Relaxed structures: amorphous C55B30N10Si5 at 2.937 g/cm³

A learned potential made each cell by melting and quenching, and DFT then relaxed it at 0 K.

A cell of the glass, at a fixed density (30 B, 55 C, 10 N and 5 Si atoms), relaxed in r2SCAN+rVV10:
100
Lattice="8.9438 0 0 0 8.9438 0 0 0 8.9438" pbc="T T T"
C 2.177 5.943 0.028
C 7.874 0.317 0.229
C 1.522 1.961 0.216
C 3.92 1.596 0.338
B 6.152 7.127 0.322
C 5.286 2.121 0.392
C 4.518 4.848 0.484
C 7.066 5.791 0.529
B 0.746 5.991 0.512
B 1.391 0.389 0.611
C 0.247 2.617 0.589
C 2.756 2.722 0.689
Si 3.65 7.551 0.902
C 3.292 5.679 0.975
C 7.297 3.373 1.318
B 3.467 0.886 1.648
C 5.807 2.922 1.569
C 5.343 7.74 1.575
C 2.32 8.791 1.718
B 7.949 0.725 1.83
C 8.446 2.371 1.85
C 5.023 4.236 1.795
C 7.279 4.899 1.753
C 0.62 5.856 1.987
B 2.654 3.179 2.164
B 5.522 0.082 2.308
C 2.971 5.28 2.307
C 5.975 5.142 2.494
C 8.513 5.159 2.5
B 5.853 6.699 2.574
C 3.819 4.157 2.697
N 6.645 0.84 2.795
C 4.339 0.981 2.833
C 8.788 8.53 2.833
C 1.809 5.98 2.908
B 5.545 2.047 2.978
C 1.38 8.683 3.021
B 0.175 2.905 3.204
N 1.696 2.95 3.175
B 2.314 7.454 3.239
B 8.227 7.256 3.543
C 8.737 4.42 3.751
N 6.661 6.952 3.811
C 3.94 0.343 4.045
Si 7.709 0.461 4.072
B 6.156 5.243 4.075
C 4.131 3.829 4.164
C 3.48 7.945 4.222
B 1.074 5.527 4.26
N 8.811 1.79 4.368
Si 1.443 0.916 4.489
C 5.002 2.603 4.461
Si 2.349 3.56 4.698
C 7.514 4.589 4.676
C 4.665 5.074 4.738
C 0.075 6.727 4.797
B 4.037 1.412 5.153
B 6.456 7.41 5.253
N 2.602 1.949 5.364
C 2.228 5.251 5.422
C 3.632 5.854 5.416
B 7.904 5.827 5.509
C 3.857 7.357 5.458
N 6.933 8.739 5.486
B 5.909 2.673 5.691
C 7.143 3.534 5.7
C 0.756 7.55 5.779
N 0.941 8.85 5.844
Si 8.494 2.463 5.903
N 0.966 3.269 6.327
C 6.74 6.363 6.486
C 4.487 0.876 6.585
B 4.373 4.794 6.641
C 1.331 5.449 6.568
B 2.322 2.602 6.767
B 4.142 8.292 6.753
B 7.152 0.166 6.87
C 5.522 1.74 6.939
C 1.166 6.826 6.946
N 8.209 1.24 7.037
C 0.567 4.43 6.977
B 6.978 4.407 6.967
N 3.514 3.7 7.214
B 0.715 0.551 7.281
C 5.742 5.288 7.268
B 7.442 7.03 7.689
C 1.906 1.477 7.755
C 8.307 4.49 7.865
B 2.374 6.994 7.905
B 3.344 0.744 8.018
C 3.477 8.029 8.098
C 6.092 1.94 8.239
B 0.21 7.214 8.166
C 6.96 8.362 8.277
B 7.659 1.761 8.374
B 3.614 3.737 8.646
C 8.286 5.822 8.604
C 5.669 5.654 8.74
C 0.318 8.672 8.706
C 8.16 3.348 8.912

A cell of the glass, at a fixed density (30 B, 55 C, 10 N and 5 Si atoms), relaxed in r2SCAN+rVV10:
100
Lattice="8.9438 0 0 0 8.9438 0 0 0 8.9438" pbc="T T T"
C 3.105 4.191 0.044
C 0.795 2.353 0.25
C 0.465 3.748 0.164
C 0.792 8.45 0.333
B 0.638 6.897 0.413
Si 6.731 2.637 0.539
B 7.388 5.534 0.572
C 3.329 7.228 0.621
C 3.776 8.561 0.616
C 5.985 6.512 0.787
N 4.853 2.495 0.88
B 4.215 3.858 1.144
B 5.447 5.044 1.18
C 6.848 4.261 1.268
N 8.774 5.973 1.317
C 1.2 0.311 1.412
C 1.192 1.699 1.423
B 0.507 4.57 1.471
Si 7.391 8.773 1.531
N 7.35 1.534 1.729
C 4.305 0.22 1.789
B 2.918 6.546 2.004
C 6.055 7.308 2.045
B 4.252 1.738 2.054
C 4.64 4.552 2.504
C 5.287 8.451 2.463
C 1.203 2.42 2.675
C 7.058 3.881 2.73
N 8.517 8.125 2.736
B 1.163 8.447 2.706
C 1.078 3.921 2.773
B 7.257 2.285 2.945
N 2.034 7.243 2.887
C 3.494 5.386 3.002
Si 8.245 6.416 2.968
N 6.537 6.569 3.135
C 5.725 4.112 3.345
C 3.674 2.15 3.426
B 8.536 4.311 3.533
C 2.318 4.468 3.701
C 1.306 1.741 3.902
C 1.355 0.336 4.048
B 2.919 7.415 4.033
Si 5.605 0.298 4.103
B 3.728 0.802 4.152
C 4.033 6.314 4.154
B 5.626 6.444 4.206
B 8.77 8.546 4.208
C 6.972 1.69 4.328
C 3.162 3.318 4.294
B 0.233 5.684 4.595
C 2.595 8.742 4.706
C 5.588 3.909 4.765
C 7.747 0.575 4.979
C 1.59 5.019 5.047
C 8.632 7.12 5.019
B 2.01 2.511 5.061
B 8.119 4.107 5.208
B 6.078 2.499 5.282
C 4.17 4.056 5.285
C 3.909 5.556 5.511
C 6.597 8.583 5.462
C 6.736 4.669 5.561
C 6.316 6.169 5.596
C 7.263 7.28 5.695
C 1.404 3.706 5.968
B 2.504 5.798 6.024
B 3.083 0.299 6.087
C 8.524 0.865 6.155
N 2.564 1.623 6.215
C 8.915 3.511 6.417
B 5.01 6.081 6.54
C 8.542 7.37 6.53
B 5.68 0.386 6.655
C 5.563 2.157 6.716
B 4.47 3.577 6.774
C 8.592 2.098 6.949
B 2.366 2.859 6.888
C 0.019 8.707 6.877
B 6.529 4.954 7.066
C 4.249 8.672 7.056
C 2.341 6.442 7.383
C 5.156 4.731 7.521
B 8.765 6.249 7.521
C 4.665 7.29 7.526
B 7.027 1.993 7.63
C 6.677 0.48 7.821
B 8.681 4.226 7.812
N 3.274 3.172 7.934
N 7.68 5.343 7.973
C 0.558 0.206 8.088
C 0.477 1.609 8.096
Si 4.424 1.922 8.217
C 1.206 6.033 8.168
C 3.417 6.792 8.176
N 3.839 0.365 8.386
C 5.761 7.412 8.624
B 1.666 4.681 8.806
B 4.446 4.993 8.793
C 6.69 8.467 8.772

A cell of the glass, at a fixed density (30 B, 55 C, 10 N and 5 Si atoms), relaxed in r2SCAN+rVV10:
100
Lattice="8.9438 0 0 0 8.9438 0 0 0 8.9438" pbc="T T T"
C 0.347 1.712 0.02
C 2.792 7.975 0.025
C 4.657 0.878 0.101
Si 5.864 3.689 0.155
C 1.342 3.939 0.178
B 3.488 6.681 0.237
Si 7.616 1.276 0.343
C 4.975 6.278 0.353
C 1.349 8.379 0.388
C 2.35 2.851 0.63
Si 7.713 7.118 0.836
N 0.509 7.178 0.812
C 4.997 5.052 0.977
N 6.837 2.616 1.093
C 1.3 1.8 1.228
N 2.784 6.074 1.377
C 0.79 4.522 1.51
N 7.444 8.87 1.546
B 3.048 7.561 1.572
C 1.408 0.28 1.686
B 4.799 0.91 1.663
B 1.279 6.072 1.671
C 3.008 3.426 1.848
B 3.719 4.848 1.86
N 7.519 5.843 1.968
B 5.9 2.121 2.193
B 8.287 4.596 2.167
B 3.804 2.197 2.398
B 6.336 0.469 2.472
B 0.894 2.503 2.585
C 1.704 3.807 2.59
C 2.552 8.621 2.58
Si 8.761 0.042 2.745
C 3.581 0.753 2.858
B 6.433 5.931 2.896
C 5.531 8.522 3.31
N 1.412 6.241 3.404
C 3.766 5.142 3.48
C 5.64 7.124 3.503
C 8.903 1.706 3.578
C 6.4 1.884 3.614
C 7.714 3.968 3.583
C 6.324 4.603 3.71
B 2.212 4.832 3.723
B 2.109 7.645 3.822
B 4.844 4.159 3.853
B 4.273 6.492 3.858
C 4.493 0.439 4.016
C 7.675 2.51 4.138
B 0.139 6.232 4.096
C 8.681 7.74 4.373
C 5.229 1.639 4.577
B 0.734 0.949 4.692
C 8.397 4.931 4.726
C 4.41 2.951 4.795
C 3.378 7.356 4.769
N 1.081 8.393 4.765
N 1.926 4.005 4.986
B 6.782 5.175 5.065
B 6.284 7.163 5.071
B 2.817 2.894 5.226
C 3.984 8.602 5.172
B 0.585 3.983 5.434
C 7.66 7.743 5.489
C 7.609 2.603 5.864
C 5.545 1.121 5.953
C 2.263 1.664 6.018
C 5.701 6.108 5.985
C 3.183 6.544 5.973
C 0.73 1.465 6.086
C 4.997 3.507 6.157
C 1.551 8.203 6.233
B 2.892 0.252 6.32
C 4.287 5.749 6.267
C 4.814 8.847 6.308
C 0.079 2.792 6.389
B 6.557 3.7 6.384
B 6.914 1.351 6.487
C 1.929 6.749 6.576
C 4.097 4.467 6.8
C 0.546 0.148 6.938
B 8.089 8.39 6.924
B 5.112 2.246 6.959
C 7.925 6.814 6.977
B 6.539 6.152 7.337
C 1.3 5.809 7.405
C 8.823 5.744 7.48
B 2.473 1.436 7.595
C 3.109 4.03 7.643
N 7.115 0.505 7.728
N 6.815 4.488 7.721
C 8.243 4.544 7.928
Si 5.598 8.57 8.02
B 0.192 3.201 8.07
C 1.966 4.717 8.07
C 1.055 0.579 8.25
C 3.196 2.685 8.308
B 3.395 0.252 8.368
C 4.699 2.291 8.414
C 6.11 6.944 8.672

A cell of the glass, at a fixed density (30 B, 55 C, 10 N and 5 Si atoms), relaxed in r2SCAN+rVV10:
100
Lattice="8.9438 0 0 0 8.9438 0 0 0 8.9438" pbc="T T T"
B 1.091 5.245 0
Si 0.042 8.25 0.02
B 1.619 3.058 0.175
C 3.197 8.422 0.392
C 2.314 4.574 0.579
B 6.762 4.884 0.648
N 2.262 1.8 0.901
B 1.148 6.989 0.941
C 4.406 0.296 0.973
B 7.073 7.214 1.033
C 4.784 6.453 1.095
C 4.695 3.216 1.208
N 0.335 5.826 1.179
C 7.608 1.332 1.281
B 8.323 2.745 1.255
N 7.145 3.708 1.373
B 3.78 1.93 1.455
C 6.124 6.063 1.52
C 2.485 7.656 1.503
C 8.548 0.179 1.628
B 6.097 2.799 1.788
B 3.094 5.173 1.909
C 3.614 6.735 2.022
C 7.623 8.046 2.216
C 2.023 1.191 2.333
B 4.987 8.627 2.347
N 0.338 3.149 2.409
C 4.271 4.209 2.368
C 6.731 1.483 2.551
Si 0.284 4.851 2.63
C 2.109 8.632 2.69
B 0.574 0.462 2.845
C 6.416 8.868 2.895
C 3.131 2.054 2.987
C 6.289 5.725 2.969
B 1.161 2.32 3.238
C 5.43 4.568 3.243
C 4.168 7.512 3.248
B 3.044 3.685 3.313
N 1.982 4.977 3.3
C 8.333 7.158 3.287
C 7.763 5.719 3.521
B 0.754 7.6 3.651
B 7.556 1.916 3.812
B 5.486 6.919 4.001
C 2.981 8.186 3.957
C 3.761 1.621 4.2
C 8.876 1.115 4.252
C 6.461 8.191 4.316
C 2.351 5.721 4.431
B 5.725 3.853 4.604
C 1.92 7.147 4.614
C 7.089 3.066 4.678
C 1.03 2.099 4.827
C 3.518 3.807 4.778
B 7.955 7.749 4.786
C 3.353 0.405 4.905
C 4.281 2.659 5.111
C 7.564 5.353 5.095
C 8.092 3.848 5.259
C 3.183 5.044 5.346
C 8.568 0.111 5.42
C 6.07 5.243 5.361
C 6.137 0.045 5.544
C 0.487 3.34 5.525
C 2.057 1.165 5.683
N 8.064 6.547 5.868
B 4.612 0.475 6.043
B 5.195 6.291 5.97
C 7.338 0.599 6.127
C 1.63 7.4 6.172
B 1.018 8.917 6.247
C 4.345 1.996 6.476
C 3.738 5.715 6.531
B 0.479 6.355 6.536
B 5.507 7.933 6.5
B 1.269 3.951 6.674
C 2.845 1.837 6.877
B 2.908 6.966 6.972
C 7.518 1.386 7.273
Si 6.825 6.549 7.4
C 2.258 3.088 7.458
C 0.626 5.148 7.46
B 5.229 2.728 7.55
C 6.711 2.539 7.672
Si 8.082 3.865 7.697
C 4.783 8.576 7.666
N 0.805 0.424 7.822
B 8.867 1.584 7.924
B 4.427 5.154 7.907
N 7.047 5.091 8.227
C 3.729 7.581 8.201
Si 2.411 0.8 8.397
B 3.106 3.878 8.427
C 4.601 3.69 8.603
N 7.432 7.6 8.635
C 5.307 0.446 8.748
C 4.559 6.442 8.693
B 6.653 1.296 8.783
N 0.132 2.787 8.817

A cell of the glass, at a fixed density (30 B, 55 C, 10 N and 5 Si atoms), relaxed in r2SCAN+rVV10:
100
Lattice="8.9438 0 0 0 8.9438 0 0 0 8.9438" pbc="T T T"
B 7.129 2.02 0.032
C 2.484 3.806 0.092
C 2.426 8.741 0.129
N 5.582 7.908 0.246
C 1.565 0.991 0.63
C 8.36 8.703 0.833
B 5.409 2.019 0.853
B 5.45 6.627 0.855
C 8.521 7.319 0.873
B 6.549 8.731 0.913
C 5.314 3.54 1.051
C 0.103 4.236 1.165
C 2.71 6.55 1.307
C 6.712 2.966 1.414
B 7.51 4.321 1.522
B 2.739 8.101 1.627
B 2.956 3.988 1.707
B 0.436 0.434 1.811
B 2.418 1.48 1.82
C 4.871 1.199 2.099
B 0.81 5.366 2.121
C 4.54 3.886 2.215
N 2.388 5.409 2.203
C 0.204 6.883 2.176
C 6.176 0.304 2.3
C 3.491 0.445 2.331
N 5.607 6.466 2.328
C 1.176 8.086 2.535
N 8.648 1.53 2.607
N 2.178 2.759 2.58
Si 0.403 3.131 2.617
B 6.977 5.51 2.623
B 4.895 5.289 2.933
C 7.153 1.224 3.011
C 4.994 2.576 3.011
C 6.534 2.572 2.954
C 8.054 6.576 3.209
B 5.935 7.911 3.189
C 0.592 4.667 3.698
B 1.958 5.493 3.726
B 3.807 0.363 3.82
N 7.266 7.664 3.924
B 2.581 2.565 4.04
B 1.366 8.005 4.072
C 7.011 4.819 4.17
C 8.426 5.498 4.284
N 4.861 8.38 4.334
B 6.948 3.208 4.398
Si 8.022 0.671 4.542
B 4.422 2.78 4.465
C 4.545 5.425 4.45
C 2.063 6.759 4.705
C 3.677 4.253 4.839
C 3.464 1.443 4.854
C 5.96 5.585 4.98
C 0.667 0 5.09
N 8.159 2.482 5.109
B 6.793 6.911 5.077
Si 3.917 7.017 5.139
N 5.717 2.635 5.292
C 1.779 2.96 5.276
B 0.354 3.389 5.29
C 2.548 4.182 5.646
Si 5.327 0.86 5.679
C 8.769 5.828 5.75
B 2.446 1.788 5.982
C 1.318 6.441 6.033
N 7.065 0.506 6.135
C 0.253 4.496 6.421
C 6.201 5.318 6.416
C 7.497 6.408 6.371
B 7.968 1.828 6.548
C 0.844 8.848 6.477
C 1.743 5.043 6.611
Si 6.028 3.542 6.75
C 4.501 7.061 6.906
C 1.438 7.639 6.981
C 0.225 1.033 7.328
C 5.248 5.991 7.291
C 4.719 0.604 7.402
B 7.525 8.698 7.401
C 2.453 1.869 7.564
C 7.46 2.858 7.624
C 7.773 7.17 7.561
C 8.544 3.97 7.686
C 4.565 3.292 7.786
B 4.926 8.133 7.919
B 3.294 0.618 8.026
C 3.199 3.01 8.053
B 5.134 1.827 8.203
B 2.172 5.05 8.168
C 1.977 7.58 8.253
C 1.112 1.793 8.364
C 7.728 0.547 8.725
C 5.298 5.568 8.673
C 8.213 6.501 8.714
B 0.839 3.393 8.846
C 5.117 4.25 8.796
B 8.454 4.98 8.803
C 2.277 6.363 8.92

A cell of the glass, at a fixed density (30 B, 55 C, 10 N and 5 Si atoms), relaxed in r2SCAN+rVV10:
100
Lattice="8.9438 0 0 0 8.9438 0 0 0 8.9438" pbc="T T T"
B 8.709 5.052 -0.001
C 4.361 5.218 0.055
C 1.458 8.055 0.09
B 3.181 3.529 0.242
C 5.721 4.732 0.43
C 1.915 5.403 0.4
B 4.232 6.682 0.532
N 7.434 1.318 0.812
C 1.373 1.839 0.775
C 7.565 7.835 0.818
B 2.882 1.368 0.987
C 3.106 4.885 0.956
B 6.512 0.118 1.082
C 3.987 2.557 1.056
B 7.958 2.721 1.218
C 0.733 5.217 1.184
Si 6.521 6.331 1.334
C 1.2 8.126 1.442
B 5.709 3.919 1.701
C 0.502 2.106 1.897
C 8.706 8.179 1.852
B 8.31 0.891 2.036
C 4.698 6.909 1.95
C 3.376 0.36 2.246
C 4.405 3.325 2.301
C 6.975 3.36 2.343
B 4.768 8.441 2.347
B 3.414 4.67 2.501
C 0.771 4.778 2.474
C 2.118 8.529 2.562
C 6.195 8.805 2.841
C 4.307 5.898 2.934
C 7.324 6.186 3.101
C 7.155 1.002 3.246
C 4.916 2.291 3.195
C 6.381 2.256 3.18
Si 8.066 4.525 3.188
B 8.596 7.317 3.189
B 1.083 2.186 3.31
C 1.919 4.726 3.41
C 3.931 1.175 3.533
B 6.907 7.655 3.606
C 1.617 8.43 3.889
B 2.35 3.381 4.036
C 4.979 5.794 4.122
B 2.665 1.713 4.276
C 6.31 6.304 4.288
C 0.878 7.182 4.261
B 1.921 5.955 4.387
C 0.292 1.506 4.528
C 7.859 0.839 4.628
B 5.85 2.719 4.638
B 4.707 0.426 4.695
C 1.567 0.711 4.825
N 8.197 3.996 4.879
C 7.82 8.274 4.893
B 0.192 2.801 5.274
C 4.322 5.435 5.329
C 3.079 2.791 5.357
B 6.767 3.905 5.37
N 4.616 8.123 5.408
N 5.53 1.399 5.458
C 2.969 5.929 5.603
C 0.082 7.442 5.552
Si 6.269 7.553 5.662
B 6.965 1.497 5.815
B 4.569 2.533 5.838
B 3.364 7.493 5.771
B 0.145 4.7 5.883
C 1.644 0.456 6.328
C 8.715 6.106 6.348
C 0.846 3.442 6.483
C 4.969 5.159 6.514
C 6.384 4.747 6.597
C 0.853 8.16 6.65
C 2.347 8.169 6.638
C 2.287 2.908 6.654
B 7.241 5.992 6.897
C 2.749 5.616 7.056
N 7.403 1.963 7.229
N 4.777 2.808 7.318
C 2.003 1.524 7.396
C 6.725 7.32 7.535
B 3.384 3.526 7.586
C 4 5.153 7.562
B 8.789 2.732 7.693
C 0.31 6.185 7.789
Si 6.457 3.601 8.005
C 1.713 5.735 7.983
C 0.33 7.749 8.018
B 5.397 7.974 8.085
B 2.82 8.341 8.188
B 7.304 0.794 8.296
N 3.081 0.909 8.273
C 7.853 8.178 8.272
C 0.972 1.891 8.387
N 4.084 7.602 8.43
N 5.771 0.372 8.589
Si 4.598 1.635 8.562
N 8.118 3.668 8.8
